Relaxed structures from a DFT study of a stack of monoclinic HfO2(010) between TiN(001) electrodes with 7.5 more O per nm²

They can include metastable forms and reference structures, such as a clean host or a free molecule. Learned potentials proposed many of the starting structures, and made any amorphous part.

A periodic cell (Hf56N60O128Ti60), relaxed in r2SCAN:
304
Lattice="10.59 0 0 3.6134 10.0883 0 0.1705 -0.6816 30.7804" pbc="T T T"
Ti 1.583 4.242 0.03
Ti 3.895 5.97 0.05
Ti 12.762 8.484 0.043
Ti 3.299 1.723 0.165
N 10.1 4.833 0.216
N 5.96 5.483 0.244
N 8.296 7.233 0.159
N 9.59 0.372 0.34
N 1.229 2.166 0.321
N 7.583 3.092 0.335
N 3.596 3.853 0.3
N 12.441 6.374 0.265
N 4.269 7.978 0.342
N 10.714 8.887 0.257
N 6.587 9.701 0.35
N 5.311 1.429 0.356
Ti 10.03 4.719 2.136
Ti 8.327 7.223 2.103
Ti 7.7 3.013 2.237
Ti 9.46 0.493 2.296
N 7.4 0.911 2.258
Ti 5.352 1.334 2.336
Ti 1.182 2.174 2.314
N 12.102 4.278 2.276
N 8.026 5.141 2.297
Ti 5.987 5.537 2.284
N 3.908 5.947 2.309
Ti 12.416 6.377 2.315
N 12.751 8.466 2.325
Ti 10.666 8.902 2.259
Ti 6.605 9.68 2.327
N 0.934 0.048 2.367
N 3.272 1.744 2.352
N 9.746 2.611 2.392
N 5.644 3.444 2.39
Ti 3.621 3.859 2.367
N 10.358 6.8 2.381
N 6.303 7.61 2.387
Ti 4.251 8.038 2.368
N 8.645 9.298 2.365
Ti 12.082 4.29 4.434
Ti 0.909 0.069 4.486
N 9.446 0.49 4.461
Ti 7.393 0.908 4.473
N 5.34 1.326 4.484
Ti 3.286 1.747 4.459
N 1.214 2.176 4.459
Ti 9.736 2.624 4.461
N 7.705 3.022 4.486
Ti 5.673 3.439 4.492
N 3.584 3.854 4.468
N 10.061 4.7 4.454
Ti 8.041 5.11 4.486
N 5.98 5.526 4.473
Ti 3.904 5.952 4.473
N 12.419 6.378 4.472
Ti 10.358 6.794 4.459
N 8.337 7.204 4.491
Ti 6.317 7.614 4.511
N 4.225 8.05 4.477
Ti 12.726 8.465 4.453
N 10.694 8.882 4.459
Ti 8.663 9.28 4.484
N 6.595 9.728 4.486
N 0.923 0.071 6.593
Ti 9.433 0.482 6.609
Ti 5.325 1.323 6.65
N 3.261 1.768 6.578
Ti 1.204 2.224 6.618
N 9.754 2.606 6.58
N 5.648 3.438 6.62
Ti 3.558 3.866 6.577
N 12.096 4.294 6.558
N 8.041 5.104 6.564
Ti 5.983 5.527 6.63
N 3.901 5.957 6.636
N 10.373 6.763 6.648
Ti 4.188 8.045 6.578
N 12.755 8.46 6.555
N 8.653 9.293 6.554
Ti 6.627 9.73 6.631
N 7.386 0.905 6.687
Ti 7.733 3.002 6.686
Ti 12.412 6.367 6.661
N 6.297 7.626 6.669
Ti 10.699 8.891 6.709
Ti 10.072 4.681 6.842
Ti 8.369 7.185 6.809
N 9.474 0.387 8.589
N 5.195 1.444 8.605
N 1.222 2.203 8.595
N 3.54 3.926 8.603
N 4.213 8.051 8.645
N 10.816 8.812 8.61
N 6.58 9.738 8.624
N 7.685 3.017 8.688
N 5.958 5.53 8.68
N 12.439 6.421 8.702
N 8.299 7.071 8.729
Ti 0.896 0.093 8.78
N 10.103 4.671 8.787
Ti 5.637 3.42 8.903
Ti 3.914 5.934 8.896
Ti 6.226 7.662 8.915
Ti 7.481 0.842 9.027
Ti 3.164 1.943 9.169
Ti 10.37 6.882 9.299
Ti 12.8 8.394 9.264
Ti 9.685 2.62 9.507
Ti 12.144 4.154 9.475
Ti 7.988 5.097 9.587
Ti 8.331 9.828 9.69
O 6.43 0.343 10.488
O 1.056 0.386 10.527
O 8.64 1.299 10.608
O 2.729 3.045 10.681
O 5.564 3.304 10.681
O 3.744 0.834 10.784
O 10.895 3.094 10.822
O 3.931 5.876 10.828
O 11.314 7.82 10.811
O 6.051 7.936 10.816
O 9.328 6.182 10.871
O 8.616 3.738 10.982
O 11.97 5.304 11.01
O 13.64 8.415 11.014
O 6.903 5.527 11.076
O 8.542 8.6 11.114
Hf 4.809 9.114 11.934
Hf 10.27 4.72 11.983
Hf 5.163 4.77 11.996
Hf 12.864 6.813 12.133
Hf 10.26 9.153 12.051
Hf 7.586 7.066 12.205
Hf 2.99 1.945 12.375
Hf 8.314 2.109 12.395
O 6.807 0.854 13.034
O 1.482 0.764 13.058
O 4.433 3.258 13.274
O 11.37 5.88 13.319
O 6.101 5.971 13.325
O 9.742 3.29 13.428
O 3.48 5.676 13.434
O 3.678 8.218 13.448
O 6.355 8.428 13.395
O 11.67 8.35 13.396
O 1.837 3.228 13.518
O 7.075 3.343 13.483
O 8.745 5.734 13.463
O 9.029 8.275 13.502
O 9.395 0.82 13.616
O 4.122 0.805 13.68
Hf 11.028 1.931 14.427
Hf 5.714 1.96 14.414
Hf 4.924 7.003 14.559
Hf 10.24 6.966 14.558
Hf 3.067 4.194 14.884
Hf 8.36 4.221 14.913
Hf 7.598 9.265 14.9
Hf 12.89 9.255 14.868
O 0.385 0.221 15.577
O 5.695 0.245 15.586
O 4.72 5.3 15.67
O 10.001 5.304 15.706
O 4.299 2.826 15.949
O 1.648 2.824 15.999
O 6.948 2.84 15.976
O 9.596 2.825 15.99
O 3.49 7.875 16.043
O 6.152 7.903 15.967
O 11.455 7.902 15.962
O 8.791 7.878 16.058
O 8.33 0.25 16.333
O 7.389 5.345 16.283
O 12.689 5.329 16.26
O 3.031 0.251 16.354
Hf 5.737 4.224 17.049
Hf 11.032 4.207 17.059
Hf 4.919 9.279 17.066
Hf 10.221 9.281 17.056
Hf 3.046 1.963 17.479
Hf 8.344 1.957 17.48
Hf 7.518 7.01 17.508
Hf 12.808 6.997 17.499
O 1.33 0.906 18.17
O 6.627 0.903 18.172
O 5.812 5.934 18.204
O 11.115 5.929 18.204
O 4.475 3.34 18.506
O 9.77 3.339 18.525
O 1.831 3.353 18.612
O 7.126 3.354 18.605
O 3.656 8.39 18.553
O 6.303 8.396 18.6
O 8.954 8.398 18.556
O 11.602 8.389 18.6
O 3.167 5.927 18.933
O 8.461 5.931 18.936
O 3.972 0.904 18.967
O 9.269 0.894 18.962
Hf 5.698 1.96 19.642
Hf 10.989 1.955 19.647
Hf 4.874 7.004 19.646
Hf 10.171 7.005 19.645
Hf 3.105 4.219 20.079
Hf 8.398 4.218 20.08
Hf 7.58 9.267 20.078
Hf 12.871 9.262 20.084
O 0.394 0.231 20.759
O 5.687 0.241 20.764
O 4.812 5.296 20.793
O 10.108 5.292 20.789
O 1.675 2.827 21.125
O 6.966 2.833 21.126
O 6.148 7.87 21.113
O 11.443 7.868 21.12
O 4.323 2.833 21.172
O 9.615 2.825 21.17
O 3.504 7.882 21.22
O 8.799 7.884 21.201
O 7.454 5.294 21.521
O 12.757 5.288 21.521
O 3.035 0.228 21.556
O 8.328 0.231 21.554
Hf 5.76 4.226 22.227
Hf 11.051 4.213 22.217
Hf 4.933 9.26 22.246
Hf 10.225 9.266 22.245
Hf 3.06 1.943 22.66
Hf 8.348 1.942 22.67
Hf 7.537 7.016 22.666
Hf 12.832 6.999 22.676
O 1.334 0.884 23.371
O 6.625 0.884 23.392
O 11.179 5.878 23.442
O 5.88 5.894 23.466
O 4.489 3.347 23.682
O 9.777 3.344 23.668
O 6.33 8.399 23.726
O 8.973 8.398 23.736
O 11.62 8.382 23.749
O 1.827 3.319 23.759
O 7.114 3.321 23.763
O 3.68 8.397 23.776
O 8.567 5.919 24.02
O 3.98 0.913 24.148
O 9.261 0.889 24.14
O 3.259 5.923 24.056
Hf 10.971 1.957 24.826
Hf 4.911 7.028 24.842
Hf 10.209 7.001 24.812
Hf 5.678 1.968 24.857
Hf 3.055 4.22 25.167
Hf 8.329 4.256 25.168
Hf 7.54 9.292 25.299
Hf 12.855 9.263 25.312
O 10.833 0.329 26.046
O 5.56 0.314 26.11
O 9.54 2.948 26.223
O 11.494 7.879 26.242
O 6.142 7.995 26.207
O 1.624 2.795 26.331
O 6.899 2.872 26.33
O 4.301 3.004 26.278
O 4.499 5.546 26.292
O 9.824 5.489 26.262
O 8.827 7.933 26.298
O 7.199 5.342 26.407
O 12.468 5.251 26.401
O 3.545 7.965 26.451
O 8.148 0.28 26.691
O 2.883 0.37 26.668
Hf 10.255 9.114 27.331
Hf 4.989 9.278 27.351
Hf 10.983 4.156 27.521
Hf 5.705 4.41 27.593
Hf 8.309 2.069 27.675
Hf 2.816 6.453 27.73
Hf 8.299 6.502 27.742
Hf 3.17 2.108 27.791
O 10.027 2.622 28.611
O 11.666 5.695 28.65
O 4.929 2.807 28.712
O 6.599 5.919 28.716
O 9.953 7.484 28.743
O 0.622 0.301 28.941
O 1.928 3.287 28.91
O 7.255 3.402 28.915
O 9.242 5.04 28.855
O 4.048 5.346 28.898
O 7.675 8.129 28.903
O 13.006 7.918 29.044
O 5.25 8.178 29.045
O 6.317 -0.165 29.117
O 3.31 0.748 29.199
O 8.526 0.791 29.238
Ti 10.238 1.395 30.036
Ti 10.581 6.126 30.139
Ti 8.884 8.602 30.219
Ti 6.425 7.069 30.251
Ti 8.199 4.34 30.427
Ti 5.769 2.828 30.462
Ti 4.816 9.28 30.556
Ti 7.475 0.292 30.698
